Relaxed structures: R-3m RbTbSe2(10-14) on P63/mmc MoTe2(0001)

3 cells of RbTbSe2(10-14) on 11 of MoTe2(0001), with [20-2-1] along [5-4-10]; the film is strained by +3.7% and −1.6% in the plane and −0.1% along its normal. The learned potential PET-MAD placed the film on the substrate, for up to three pairs of terminations. DFT then relaxed up to 6 Å on each side of the interface, with the rest of the substrate held and the rest of the film rigid, and the same atoms of each slab alone.

The interface (44 Mo, 18 Rb, 36 Se, 18 Tb and 88 Te atoms), relaxed in r2SCAN+rVV10:
204
Lattice="-1.7729 9.2123 0 -12.4104 -3.0708 0 0 0 57.6" pbc="T T F"
Te -10.642 -2.047 6.753
Te -12.415 1.024 6.753
Te -8.87 1.024 6.753
Te -5.324 1.024 6.753
Te -1.778 1.024 6.753
Te -10.642 4.094 6.753
Te -7.097 4.094 6.753
Te -3.551 4.094 6.753
Te -8.87 7.165 6.753
Te -5.324 7.165 6.753
Te -1.778 7.165 6.753
Mo -12.417 -1.023 8.543
Mo -8.872 -1.023 8.543
Mo -5.326 -1.023 8.543
Mo -10.644 2.048 8.543
Mo -7.099 2.048 8.543
Mo -3.553 2.048 8.543
Mo -12.417 5.119 8.543
Mo -8.872 5.119 8.543
Mo -5.326 5.119 8.543
Mo -1.78 5.119 8.543
Mo -3.553 8.19 8.543
Te -10.643 -2.047 10.336
Te -12.416 1.024 10.336
Te -8.87 1.023 10.336
Te -5.325 1.024 10.336
Te -1.779 1.024 10.336
Te -10.643 4.094 10.336
Te -7.098 4.094 10.336
Te -3.552 4.094 10.336
Te -8.87 7.165 10.336
Te -5.325 7.165 10.336
Te -1.779 7.165 10.336
Te -12.41 -1.024 13.814
Te -8.865 -1.024 13.814
Te -5.319 -1.024 13.814
Te -10.637 2.047 13.814
Te -7.092 2.047 13.814
Te -3.546 2.047 13.814
Te -12.41 5.118 13.814
Te -8.865 5.118 13.814
Te -5.319 5.118 13.814
Te -1.773 5.118 13.814
Te -3.546 8.189 13.814
Mo -10.637 -2.047 15.61
Mo -12.41 1.024 15.61
Mo -8.865 1.024 15.61
Mo -5.319 1.024 15.61
Mo -1.773 1.024 15.61
Mo -10.637 4.094 15.61
Mo -7.092 4.094 15.61
Mo -3.546 4.094 15.61
Mo -8.865 7.165 15.61
Mo -5.319 7.165 15.61
Mo -1.773 7.165 15.61
Te -12.41 -1.024 17.405
Te -8.865 -1.024 17.405
Te -5.319 -1.024 17.405
Te -10.637 2.047 17.405
Te -7.092 2.047 17.405
Te -3.546 2.047 17.405
Te -12.41 5.118 17.405
Te -8.865 5.118 17.405
Te -5.319 5.118 17.405
Te -1.773 5.118 17.405
Te -3.546 8.189 17.405
Te -10.637 -2.047 20.934
Te -12.41 1.024 20.934
Te -8.865 1.024 20.934
Te -5.319 1.024 20.934
Te -1.773 1.024 20.934
Te -10.637 4.094 20.934
Te -7.092 4.094 20.934
Te -3.546 4.094 20.934
Te -8.865 7.165 20.934
Te -5.319 7.165 20.934
Te -1.773 7.165 20.934
Mo -12.41 -1.024 22.729
Mo -8.865 -1.024 22.729
Mo -5.319 -1.024 22.729
Mo -10.637 2.047 22.729
Mo -7.092 2.047 22.729
Mo -3.546 2.047 22.729
Mo -12.41 5.118 22.729
Mo -8.865 5.118 22.729
Mo -5.319 5.118 22.729
Mo -1.773 5.118 22.729
Mo -3.546 8.189 22.729
Te -10.637 -2.047 24.525
Te -12.41 1.024 24.525
Te -8.865 1.024 24.525
Te -5.319 1.024 24.525
Te -1.773 1.024 24.525
Te -10.637 4.094 24.525
Te -7.092 4.094 24.525
Te -3.546 4.094 24.525
Te -8.865 7.165 24.525
Te -5.319 7.165 24.525
Te -1.773 7.165 24.525
Te -12.409 -1.011 28.025
Te -8.877 -1.021 28.032
Te -5.339 -1.023 28
Te -7.116 2.048 28.008
Te -3.554 2.048 27.991
Te -10.648 2.062 28.039
Te -12.434 5.13 28.036
Te -8.897 5.122 28.016
Te -5.336 5.126 27.992
Te -1.773 5.135 28.017
Te -3.559 8.203 28.009
Mo -10.649 -2.038 29.831
Mo -12.421 1.03 29.821
Mo -8.872 1.025 29.824
Mo -5.328 1.028 29.788
Mo -1.787 1.04 29.802
Mo -10.663 4.114 29.834
Mo -7.109 4.104 29.79
Mo -3.561 4.095 29.776
Mo -8.867 7.163 29.812
Mo -5.338 7.175 29.792
Mo -1.809 7.18 29.821
Te -12.428 -1.02 31.618
Te -8.851 -1.028 31.618
Te -5.318 -1.007 31.593
Te -10.645 2.06 31.614
Te -7.082 2.06 31.582
Te -3.566 2.056 31.581
Te -12.458 5.129 31.625
Te -8.867 5.117 31.611
Te -5.327 5.121 31.571
Te -1.81 5.119 31.592
Te -3.593 8.216 31.601
Rb -12.538 1.692 34.947
Rb -4.247 3.775 34.94
Se -6.787 6.07 34.933
Rb -8.427 2.741 34.973
Se -10.884 5.04 34.998
Se -2.615 7.05 35.015
Se -5.853 0.581 35.348
Se -1.722 1.572 35.343
Se -10.019 -0.456 35.365
Tb -13.394 6.289 35.374
Tb -9.274 7.355 35.365
Tb -5.116 8.35 35.361
Se -11.636 -2.833 38.13
Se -7.496 -1.8 38.122
Se -3.365 -0.788 38.119
Tb -10.012 -0.371 38.233
Tb -5.871 0.658 38.222
Tb -1.737 1.673 38.225
Rb -10.904 4.156 38.237
Rb -6.767 5.18 38.209
Rb -2.629 6.203 38.251
Se -12.511 1.002 38.425
Se -8.372 2.03 38.427
Se -4.231 3.054 38.423
Se -10.001 -0.462 41.121
Se -5.864 0.561 41.121
Se -1.727 1.585 41.121
Tb -12.483 0.958 41.333
Tb -8.346 1.982 41.333
Tb -4.209 3.005 41.333
Rb -13.371 5.564 41.333
Rb -9.234 6.587 41.333
Rb -5.098 7.611 41.333
Se -10.829 3.402 41.545
Se -6.693 4.426 41.545
Se -2.556 5.449 41.545
Se -12.435 0.927 44.225
Se -8.298 1.951 44.225
Se -4.162 2.974 44.225
Rb -9.896 -1.236 44.437
Rb -5.759 -0.212 44.437
Rb -1.622 0.811 44.437
Tb -10.78 3.371 44.437
Tb -6.644 4.395 44.437
Tb -2.507 5.418 44.437
Se -13.264 4.792 44.649
Se -9.127 5.815 44.649
Se -4.99 6.839 44.649
Se -10.764 3.333 47.346
Se -6.628 4.357 47.346
Se -2.491 5.38 47.346
Se -9.853 -2.048 47.63
Se -5.716 -1.025 47.63
Se -1.579 -0.001 47.63
Rb -12.376 0.177 47.561
Rb -8.239 1.2 47.561
Rb -4.103 2.224 47.561
Tb -13.253 4.699 47.55
Tb -9.116 5.723 47.55
Tb -4.979 6.747 47.55
Tb -9.851 -1.947 50.38
Tb -5.714 -0.923 50.38
Tb -1.577 0.1 50.38
Se -13.261 4.802 50.426
Se -9.124 5.826 50.426
Se -4.987 6.85 50.426
Se -12.33 -0.703 50.846
Se -8.193 0.321 50.846
Se -4.056 1.344 50.846
Rb -10.721 2.598 50.858
Rb -6.584 3.622 50.858
Rb -2.447 4.645 50.858

The strained slab of R-3m RbTbSe2(10-14) alone (18 Rb, 36 Se and 18 Tb atoms), relaxed in r2SCAN+rVV10:
72
Lattice="-1.7729 9.2123 0 -12.4104 -3.0708 0 0 0 30.24" pbc="T T F"
Rb -12.549 1.722 7.15
Rb -8.415 2.743 7.141
Rb -4.275 3.769 7.149
Se -10.931 5.018 7.179
Se -6.795 6.043 7.177
Se -2.658 7.066 7.176
Se -10.01 -0.476 7.585
Se -5.873 0.549 7.585
Se -1.736 1.571 7.586
Tb -13.414 6.27 7.64
Tb -9.277 7.296 7.64
Tb -5.141 8.319 7.64
Se -11.642 -2.845 10.384
Se -7.505 -1.82 10.383
Se -3.368 -0.798 10.383
Tb -10.016 -0.375 10.467
Tb -5.879 0.648 10.468
Tb -1.742 1.671 10.468
Rb -10.891 4.153 10.465
Rb -6.764 5.169 10.461
Rb -2.621 6.197 10.461
Se -12.511 0.997 10.66
Se -8.374 2.019 10.66
Se -4.238 3.044 10.66
Se -10.001 -0.47 13.363
Se -5.865 0.553 13.363
Se -1.728 1.577 13.363
Tb -12.483 0.95 13.576
Tb -8.347 1.974 13.576
Tb -4.21 2.997 13.576
Rb -13.372 5.556 13.576
Rb -9.235 6.579 13.576
Rb -5.098 7.603 13.576
Se -10.83 3.394 13.788
Se -6.693 4.418 13.788
Se -2.556 5.442 13.788
Se -12.436 0.919 16.467
Se -8.299 1.943 16.467
Se -4.162 2.966 16.467
Rb -9.896 -1.244 16.68
Rb -5.759 -0.22 16.68
Rb -1.623 0.804 16.68
Tb -10.781 3.363 16.68
Tb -6.644 4.387 16.68
Tb -2.507 5.41 16.68
Se -13.264 4.784 16.892
Se -9.127 5.807 16.892
Se -4.991 6.831 16.892
Se -10.765 3.325 19.588
Se -6.628 4.349 19.588
Se -2.491 5.372 19.588
Rb -12.377 0.169 19.803
Rb -8.24 1.192 19.803
Rb -4.103 2.216 19.803
Tb -13.253 4.691 19.793
Tb -9.117 5.715 19.793
Tb -4.98 6.739 19.793
Se -9.853 -2.056 19.873
Se -5.716 -1.033 19.873
Se -1.579 -0.009 19.873
Tb -9.851 -1.955 22.623
Tb -5.715 -0.931 22.623
Tb -1.578 0.092 22.623
Se -13.262 4.794 22.669
Se -9.125 5.818 22.669
Se -4.988 6.842 22.669
Se -12.33 -0.711 23.088
Se -8.193 0.313 23.088
Se -4.057 1.336 23.088
Rb -10.722 2.59 23.101
Rb -6.585 3.614 23.101
Rb -2.448 4.637 23.101
